Relaxed crystal structures

CoC4H2O4·3H2O (P-1), relaxed in r2SCAN+U+rVV10:
{"group": "P-1", "cell": {"a": 6.704, "b": 7.544, "c": 7.995, "alpha": 102.55, "beta": 111.5, "gamma": 91.69}, "sites": [["Co", "1a", 0, 0, 0], ["Co", "1e", 0.5, 0.5, 0], ["H", "2i", 0.0164, 0.4145, 0.2456], ["H", "2i", 0.2763, 0.8305, 0.828], ["H", "2i", 0.2579, 0.2238, 0.33], ["H", "2i", 0.2816, 0.7769, 0.5027], ["H", "2i", 0.3122, 0.0413, 0.8519], ["H", "2i", 0.2952, 0.2592, 0.1572], ["H", "2i", 0.3654, 0.7919, 0.1674], ["H", "2i", 0.41, 0.2599, 0.7103], ["C", "2i", 0.013, 0.3381, 0.8559], ["C", "2i", 0.0808, 0.5574, 0.2855], ["C", "2i", 0.2242, 0.6318, 0.4565], ["C", "2i", 0.2995, 0.5203, 0.595], ["O", "2i", 0.0989, 0.8004, 0.1461], ["O", "2i", 0.2011, 0.3952, 0.9767], ["O", "2i", 0.2116, 0.9434, 0.8491], ["O", "2i", 0.2593, 0.1621, 0.2082], ["O", "2i", 0.2897, 0.3496, 0.5402], ["O", "2i", 0.3686, 0.6056, 0.7652], ["O", "2i", 0.4926, 0.2359, 0.8339]]}

CoH6C4O6 (P21/c), relaxed in r2SCAN+U+rVV10:
{"group": "P2_1/c", "cell": {"a": 5.045, "b": 6.822, "c": 9.13, "beta": 109.6}, "sites": [["Co", "2a", 0, 0, 0], ["H", "4e", 0.2199, -0.0061, 0.4122], ["H", "4e", 0.3447, 0.1882, 0.3231], ["H", "4e", 0.473, 0.2032, 0.0675], ["C", "4e", 0.0966, 0.6957, 0.2144], ["C", "4e", 0.203, 0.1512, 0.3871], ["O", "4e", 0.1959, 0.6125, 0.3453], ["O", "4e", 0.2386, 0.6855, 0.6655], ["O", "4e", 0.2709, 0.2401, 0.0282]]}

Co3(AsO4)2·8H2O (C2/m), relaxed in r2SCAN+U+rVV10:
{"group": "C2/m", "cell": {"a": 10.19, "b": 13.077, "c": 4.734, "beta": 105.23}, "sites": [["Co", "2a", 0, 0, 0], ["Co", "4g", 0, 0.382, 0], ["H", "8j", 0.0339, 0.2115, 0.2807], ["H", "8j", 0.1244, 0.0816, 0.6401], ["H", "8j", 0.125, 0.2942, 0.487], ["H", "8j", 0.1881, 0.1319, 0.9496], ["As", "4i", 0.3167, 0, 0.3741], ["O", "4i", 0.149, 0, 0.3796], ["O", "4i", 0.4064, 0, 0.7287], ["O", "8j", 0.1001, 0.1157, 0.8069], ["O", "8j", 0.0993, 0.2668, 0.2867], ["O", "8j", 0.157, 0.3891, 0.7881]]}
